Relaxed structures from a DFT study of Si on In's site at the P core of the 90° Shockley partial in InP (F-43m)

They can include metastable forms and reference structures, such as a clean host or a free molecule. Learned potentials proposed many of the starting structures, and made any amorphous part.

The defect in the dipole's cell (In287P288Si, charge -1), relaxed in r2SCAN:
576
Lattice="20.4103 -20.5032 0.021 22.9027 20.5032 -0.0398 0 0 16.707" pbc="T T T"
P 11.411 -10.687 0.012
P 25.867 -10.655 0.006
In 21.091 -9.823 0.006
In 28.271 -9.831 0.005
P 21.137 -7.264 0.011
P 28.287 -7.28 0.026
In 8.95 -6.372 0.009
In 23.544 -6.4 0.016
In 30.666 -6.415 -0.006
P 8.851 -3.816 0.01
P 16.485 -3.843 -0.001
P 23.717 -3.847 0.002
In 18.933 -2.988 0.008
In 26.123 -2.955 0.009
P 19.348 -0.453 0.003
P 26.387 -0.42 0.037
In 8.184 0.405 0.033
In 21.752 0.44 -0.008
P 29.347 2.857 -0.012
P 22.067 2.987 0.005
P 14.997 3.113 -0.01
In 17.375 3.902 0.006
In 24.491 3.85 0.005
P 31.87 6.306 0.02
P 17.439 6.445 0.01
P 24.6 6.409 0.002
In 27.028 7.243 0.001
In 34.288 7.224 -0.025
In 19.833 7.279 0.002
P 12.642 9.803 -0.008
P 19.841 9.831 0.001
P 27.055 9.809 -0.01
In 15.038 10.637 0.028
In 22.238 10.689 -0.013
In 29.474 10.671 -0.004
P 22.182 13.247 -0.028
P 29.441 13.237 -0.025
In 17.39 14.027 -0.016
In 24.588 14.097 -0.032
P 3.539 -0.444 0.057
In 31.827 3.701 0.076
P 15 13.184 0.07
In 33.109 -3.019 0.161
In 14.537 0.6 0.203
P 33.904 -0.571 0.773
In 12.05 0.599 1.469
P 35.96 -0.628 1.683
P 12.754 -3.72 1.93
In 12.671 -6.3 2.028
In 36.45 -3.139 2.048
In 40.89 0.45 2.026
P 11.421 3.043 2.019
In 6.754 3.897 2.031
In 9.064 7.283 2.037
P 20.842 16.634 2.041
In 23.229 17.501 2.038
P 22.873 20.051 2.037
P 17.633 -17.507 2.071
In 20.04 -16.647 2.084
P 19.915 -14.093 2.088
P 27.082 -14.059 2.07
In 15.024 -13.271 2.086
In 22.32 -13.241 2.092
P 15.034 -10.69 2.088
P 22.284 -10.685 2.093
P 29.446 -10.678 2.089
In 31.847 -9.869 2.084
In 10.212 -9.773 2.104
In 17.461 -9.826 2.094
In 24.682 -9.822 2.099
P 17.515 -7.259 2.103
P 24.714 -7.269 2.103
P 31.818 -7.325 2.076
P 10.231 -7.184 2.096
In 19.941 -6.406 2.102
In 27.113 -6.424 2.109
P 27.213 -3.871 2.104
P 5.222 -3.821 2.096
P 20.104 -3.848 2.108
In 22.534 -2.976 2.095
In 29.596 -3.019 2.069
In 7.646 -2.917 2.137
In 15.281 -2.927 2.066
P 29.973 -0.491 2.06
P 15.896 -0.437 2.125
P 22.843 -0.429 2.121
In 4.787 0.428 2.123
In 18.269 0.425 2.121
In 25.248 0.465 2.113
P 4.391 2.975 2.065
P 18.503 2.982 2.095
P 25.685 2.995 2.102
In 35.531 3.715 2.051
In 20.899 3.849 2.102
In 28.162 3.788 2.08
In 13.783 3.948 2.056
P 35.501 6.314 2.053
P 21.004 6.407 2.094
P 28.24 6.365 2.087
P 13.836 6.484 2.09
In 30.674 7.214 2.108
In 16.243 7.266 2.099
In 23.407 7.273 2.091
P 16.241 9.811 2.111
P 23.437 9.834 2.08
P 30.705 9.803 2.083
In 18.635 10.659 2.091
In 25.851 10.685 2.077
P 18.585 13.21 2.081
P 25.813 13.249 2.062
In 20.972 14.079 2.065
In 28.229 14.121 2.066
In 34.206 -6.514 2.19
P 33.021 2.869 2.221
P 34.077 -3.975 2.3
P 7.24 -0.377 2.252
In 32.317 0.395 2.559
P 12.315 -0.417 3.859
In 37.103 0.427 3.907
P 39.584 -0.436 4.018
P 37.67 -3.9 4.148
In 11.646 -2.885 4.091
In 1.152 0.431 4.143
In 28.822 0.408 4.118
P 14.917 2.981 4.132
P 36.853 2.969 4.112
P 7.873 3.107 4.143
In 39.29 3.837 4.108
In 10.263 3.943 4.118
P 10.254 6.486 4.128
In 34.304 7.231 4.148
P 29.51 13.308 4.148
P 24.44 16.638 4.132
In 19.615 17.522 4.098
P 21.233 -17.522 4.171
In 23.631 -16.662 4.179
P 16.276 -14.105 4.168
P 23.507 -14.108 4.179
In 25.901 -13.252 4.177
In 18.696 -13.248 4.173
P 11.419 -10.682 4.185
P 18.676 -10.687 4.177
P 25.851 -10.7 4.184
In 28.247 -9.871 4.182
In 13.832 -9.77 4.167
In 21.089 -9.831 4.181
P 21.138 -7.273 4.185
P 28.244 -7.332 4.193
P 13.86 -7.184 4.15
In 30.653 -6.581 4.194
In 16.31 -6.365 4.188
In 23.543 -6.402 4.189
In 9.031 -6.241 4.187
P 30.617 -4.064 4.151
P 16.434 -3.802 4.199
P 23.688 -3.848 4.191
P 9.067 -3.634 4.195
In 3.94 -2.997 4.177
In 18.904 -2.97 4.195
In 26.091 -2.979 4.195
P 3.551 -0.452 4.17
P 26.422 -0.436 4.185
In 14.709 0.406 4.204
In 21.733 0.44 4.239
P 29.349 2.935 4.206
P 22.077 2.987 4.192
In 17.31 3.831 4.177
In 24.497 3.864 4.19
P 31.876 6.343 4.225
P 17.405 6.39 4.187
P 24.612 6.425 4.181
In 19.804 7.245 4.182
In 12.647 7.308 4.173
In 27.04 7.264 4.172
P 19.827 9.802 4.176
P 27.082 9.837 4.162
P 12.627 9.851 4.175
In 15.041 10.627 4.2
In 22.224 10.67 4.171
In 29.503 10.724 4.161
P 15.01 13.167 4.231
P 22.174 13.228 4.155
In 17.383 14.05 4.164
In 24.579 14.081 4.151
P 19.317 -0.434 4.268
In 31.845 3.758 4.305
In 32.911 -3.121 4.43
In 8.361 0.589 4.382
P 32.25 -0.637 5.066
In 10.844 0.592 5.658
P 30.212 -0.627 6.004
P 36.177 -0.497 6.051
In 40.83 0.43 6.116
P 17.605 -17.519 6.239
In 36.497 -3.047 6.235
P 11.428 3.043 6.182
In 35.644 3.844 6.246
In 13.814 3.877 6.232
P 35.561 6.406 6.236
In 9.063 7.282 6.229
P 18.582 13.202 6.245
P 25.806 13.228 6.238
In 20.964 14.092 6.234
In 28.219 14.096 6.233
P 20.816 16.651 6.196
In 23.21 17.515 6.209
P 22.86 20.069 6.177
In 20.02 -16.663 6.255
P 19.904 -14.104 6.264
P 27.081 -14.065 6.28
In 22.312 -13.251 6.268
In 15.074 -13.221 6.258
P 15.055 -10.653 6.251
P 22.278 -10.691 6.272
P 29.446 -10.676 6.273
In 31.848 -9.862 6.299
In 10.217 -9.767 6.272
In 17.481 -9.812 6.265
In 24.676 -9.826 6.269
P 17.532 -7.252 6.262
P 24.709 -7.274 6.278
P 31.834 -7.323 6.312
P 10.232 -7.18 6.273
In 34.231 -6.528 6.344
In 19.957 -6.402 6.274
In 27.111 -6.441 6.283
In 12.673 -6.299 6.263
P 5.203 -3.852 6.256
P 27.202 -3.89 6.289
P 20.114 -3.848 6.275
P 12.745 -3.715 6.273
In 29.599 -3.115 6.265
In 22.539 -2.974 6.288
In 7.614 -2.925 6.261
In 15.254 -2.912 6.313
P 6.996 -0.436 6.315
P 22.944 -0.436 6.297
In 4.629 0.422 6.294
In 18.098 0.435 6.343
In 25.355 0.457 6.305
P 4.382 2.98 6.255
P 18.479 2.979 6.273
P 25.689 3.001 6.282
In 20.888 3.84 6.276
In 28.136 3.838 6.275
In 6.755 3.888 6.26
P 13.822 6.438 6.251
P 20.999 6.401 6.272
P 28.236 6.403 6.272
In 16.224 7.253 6.272
In 23.406 7.264 6.27
In 30.664 7.267 6.287
P 16.231 9.802 6.288
P 23.434 9.824 6.259
P 30.701 9.841 6.258
In 18.627 10.65 6.259
In 25.852 10.665 6.256
P 34.179 -3.99 6.422
P 15.64 -0.372 6.433
P 33.228 2.939 6.384
In 33.891 0.461 6.687
P 10.573 -0.435 8.033
In 37.387 0.406 8.105
P 39.768 -0.455 8.249
P 21.217 -17.523 8.347
P 16.286 -14.088 8.35
In 13.846 -9.796 8.348
P 13.9 -7.225 8.328
P 37.676 -3.933 8.32
In 3.96 -2.984 8.349
In 11.271 -2.904 8.262
P 26.653 -0.432 8.308
In 1.112 0.424 8.342
In 29.155 0.402 8.303
P 36.888 2.937 8.311
P 7.931 2.983 8.325
P 29.403 2.955 8.334
P 14.994 3.117 8.342
In 10.29 3.9 8.281
In 39.296 3.853 8.302
P 10.251 6.449 8.311
In 12.645 7.279 8.343
In 34.31 7.255 8.329
In 22.234 10.694 8.343
P 29.441 13.239 8.332
P 22.178 13.251 8.326
In 17.382 14.025 8.332
In 24.587 14.097 8.323
P 24.45 16.655 8.298
In 19.624 17.489 8.299
In 23.614 -16.659 8.358
P 23.511 -14.098 8.358
In 18.704 -13.236 8.355
In 25.893 -13.199 8.352
P 11.421 -10.663 8.365
P 18.68 -10.673 8.358
P 25.871 -10.65 8.358
In 21.094 -9.819 8.361
In 28.273 -9.811 8.357
P 21.144 -7.259 8.367
P 28.304 -7.259 8.371
In 8.951 -6.37 8.365
In 16.341 -6.39 8.357
In 23.554 -6.393 8.37
In 30.701 -6.411 8.398
P 30.766 -3.852 8.428
P 8.852 -3.814 8.366
P 16.499 -3.837 8.359
P 23.718 -3.834 8.378
In 18.951 -2.983 8.377
In 26.13 -2.956 8.384
P 3.536 -0.444 8.414
P 19.366 -0.448 8.368
In 8.184 0.406 8.389
In 21.776 0.436 8.373
P 22.077 2.987 8.367
In 31.874 3.791 8.419
In 17.371 3.91 8.361
In 24.501 3.854 8.376
P 24.605 6.412 8.363
P 31.885 6.37 8.365
P 17.435 6.453 8.363
In 27.036 7.234 8.377
In 19.829 7.287 8.357
P 12.627 9.826 8.369
P 19.836 9.837 8.353
P 27.059 9.803 8.353
In 15.034 10.627 8.38
In 29.475 10.674 8.355
P 14.996 13.17 8.421
In 33.184 -3.095 8.583
In 14.53 0.605 8.56
P 34.007 -0.636 9.053
In 12.045 0.601 9.825
P 36.033 -0.648 10.004
P 12.755 -3.718 10.284
P 17.625 -17.507 10.423
In 20.034 -16.648 10.437
P 19.915 -14.092 10.442
P 27.082 -14.054 10.426
In 15.041 -13.255 10.441
In 22.321 -13.237 10.445
P 15.046 -10.676 10.442
P 22.291 -10.679 10.447
P 29.444 -10.668 10.442
In 17.472 -9.815 10.449
In 12.673 -6.297 10.382
In 36.485 -3.156 10.428
In 15.282 -2.924 10.419
P 30.182 -0.468 10.439
P 22.972 -0.425 10.45
In 25.432 0.43 10.418
In 40.856 0.446 10.37
P 4.391 2.977 10.42
P 11.419 3.045 10.373
P 18.503 2.988 10.447
P 25.727 2.98 10.448
In 35.556 3.746 10.396
In 6.753 3.901 10.386
In 13.78 3.951 10.408
P 35.524 6.34 10.403
P 21.003 6.414 10.446
P 13.835 6.486 10.442
In 9.064 7.292 10.392
In 23.407 7.276 10.448
P 23.436 9.837 10.434
P 30.709 9.807 10.441
In 18.631 10.664 10.443
In 25.851 10.685 10.435
P 18.579 13.215 10.432
P 25.812 13.249 10.417
In 20.965 14.086 10.417
In 28.228 14.12 10.422
P 20.831 16.64 10.389
In 23.22 17.506 10.387
P 22.849 20.054 10.385
In 10.215 -9.77 10.462
In 24.69 -9.812 10.451
In 31.836 -9.838 10.475
P 24.732 -7.257 10.455
P 31.803 -7.288 10.513
P 10.233 -7.181 10.451
P 17.53 -7.249 10.459
In 19.958 -6.396 10.46
In 27.131 -6.402 10.456
P 5.22 -3.821 10.45
P 20.137 -3.837 10.476
P 27.274 -3.849 10.47
In 22.576 -2.965 10.481
In 7.643 -2.917 10.491
P 15.896 -0.435 10.476
In 4.784 0.429 10.48
In 18.267 0.43 10.474
P 33.065 2.953 10.531
In 28.208 3.749 10.492
In 20.898 3.856 10.452
P 28.26 6.338 10.456
In 30.684 7.219 10.478
In 16.241 7.27 10.454
P 16.239 9.814 10.468
In 34.216 -6.545 10.555
In 29.664 -2.972 10.559
P 7.237 -0.377 10.607
P 34.132 -4.025 10.712
In 32.625 0.45 10.858
P 12.313 -0.418 12.212
In 37.061 0.413 12.287
In 11.643 -2.885 12.443
P 39.564 -0.435 12.376
P 21.229 -17.519 12.524
In 23.628 -16.658 12.533
P 16.279 -14.107 12.523
P 23.51 -14.102 12.533
In 18.697 -13.246 12.529
In 25.903 -13.241 12.531
P 11.423 -10.685 12.54
P 18.684 -10.684 12.532
P 25.861 -10.686 12.538
In 28.258 -9.853 12.536
In 13.834 -9.768 12.521
In 21.098 -9.824 12.536
P 21.158 -7.264 12.541
P 28.255 -7.309 12.546
P 13.863 -7.182 12.504
In 16.314 -6.362 12.54
In 23.565 -6.39 12.544
In 9.029 -6.243 12.542
P 37.692 -3.905 12.529
P 9.064 -3.636 12.548
In 3.935 -2.995 12.528
In 18.907 -2.963 12.543
P 3.539 -0.45 12.522
P 26.54 -0.427 12.537
In 1.135 0.431 12.494
In 21.775 0.438 12.543
P 14.917 2.979 12.481
P 22.086 2.988 12.533
P 36.842 2.964 12.469
P 7.872 3.107 12.496
In 17.307 3.834 12.527
In 24.512 3.849 12.529
In 39.278 3.83 12.465
In 10.262 3.945 12.472
P 17.405 6.393 12.54
P 24.618 6.413 12.526
P 10.254 6.487 12.48
In 19.802 7.25 12.533
In 34.308 7.227 12.503
In 12.649 7.301 12.528
In 27.048 7.252 12.527
P 12.636 9.841 12.534
P 19.825 9.806 12.528
P 27.084 9.828 12.516
In 22.222 10.675 12.523
In 29.504 10.717 12.52
P 22.171 13.233 12.506
P 29.509 13.303 12.504
In 17.387 14.047 12.526
In 24.575 14.086 12.502
P 24.434 16.643 12.482
In 19.625 17.53 12.461
In 30.629 -6.452 12.618
P 16.437 -3.798 12.55
P 23.769 -3.838 12.57
In 26.187 -2.954 12.576
P 19.347 -0.43 12.599
In 29.044 0.261 12.628
In 14.707 0.405 12.553
P 29.404 2.85 12.603
P 31.888 6.325 12.58
In 15.048 10.624 12.566
P 15.018 13.16 12.605
In 8.36 0.589 12.735
In 31.875 3.728 12.67
P 30.578 -3.895 12.807
In 32.995 -2.979 12.771
P 32.526 -0.558 13.102
In 10.843 0.592 14.01
P 36.259 -0.491 14.497
In 40.809 0.427 14.477
P 11.429 3.042 14.534
P 22.847 20.071 14.533
P 17.599 -17.519 14.597
In 20.016 -16.662 14.609
P 19.907 -14.101 14.619
P 27.082 -14.063 14.632
In 15.07 -13.226 14.611
In 22.315 -13.244 14.622
P 15.054 -10.657 14.604
P 22.289 -10.682 14.626
P 29.45 -10.675 14.625
In 31.851 -9.863 14.646
In 10.215 -9.777 14.626
In 17.48 -9.813 14.616
In 24.689 -9.809 14.623
P 17.533 -7.253 14.613
P 10.231 -7.187 14.626
P 24.733 -7.249 14.637
In 19.957 -6.402 14.623
In 27.142 -6.423 14.642
In 12.67 -6.303 14.616
P 5.201 -3.852 14.606
P 20.116 -3.848 14.62
P 12.742 -3.718 14.624
In 22.541 -2.975 14.626
In 36.514 -3.037 14.614
In 7.612 -2.926 14.613
P 22.928 -0.437 14.625
In 4.626 0.423 14.643
In 25.338 0.451 14.603
P 4.382 2.982 14.606
P 18.479 2.978 14.619
P 25.693 2.993 14.626
In 20.888 3.837 14.616
In 28.155 3.806 14.63
In 35.631 3.83 14.611
In 6.754 3.889 14.612
In 13.817 3.866 14.584
P 13.829 6.424 14.599
P 20.999 6.399 14.619
P 28.24 6.378 14.623
P 35.559 6.396 14.593
In 16.227 7.249 14.63
In 30.669 7.238 14.644
In 9.065 7.282 14.582
In 23.407 7.259 14.613
P 23.434 9.821 14.607
P 30.702 9.819 14.614
In 18.633 10.649 14.617
In 25.849 10.668 14.601
P 18.589 13.2 14.605
P 25.803 13.231 14.587
In 20.967 14.095 14.59
In 28.217 14.096 14.585
P 20.824 16.654 14.558
In 23.214 17.519 14.566
P 31.847 -7.324 14.659
In 34.235 -6.496 14.706
P 27.412 -3.849 14.672
Si 29.56 -3.037 14.687
In 15.249 -2.911 14.66
P 30.01 -0.864 14.723
P 6.993 -0.437 14.666
In 18.108 0.433 14.674
P 16.238 9.798 14.65
P 34.186 -3.961 14.775
P 15.648 -0.373 14.778
P 33.229 2.912 14.756
In 33.902 0.407 14.94
P 10.574 -0.436 16.385
In 37.405 0.417 16.541
P 30.656 -3.825 16.566
In 11.27 -2.905 16.614
P 39.783 -0.454 16.636
In 28.842 0.296 16.637
In 10.291 3.897 16.634
P 21.218 -17.524 16.699
In 23.613 -16.661 16.71
P 16.283 -14.088 16.705
P 23.509 -14.1 16.71
In 18.702 -13.236 16.709
In 25.891 -13.203 16.704
P 18.676 -10.675 16.71
In 13.835 -9.81 16.699
P 13.892 -7.237 16.68
In 16.332 -6.397 16.706
P 37.693 -3.933 16.689
In 3.963 -2.983 16.702
In 1.115 0.423 16.691
P 36.887 2.943 16.684
P 7.932 2.982 16.677
In 39.294 3.856 16.663
P 10.253 6.445 16.662
In 12.652 7.26 16.688
P 24.454 16.654 16.652
In 19.637 17.492 16.664
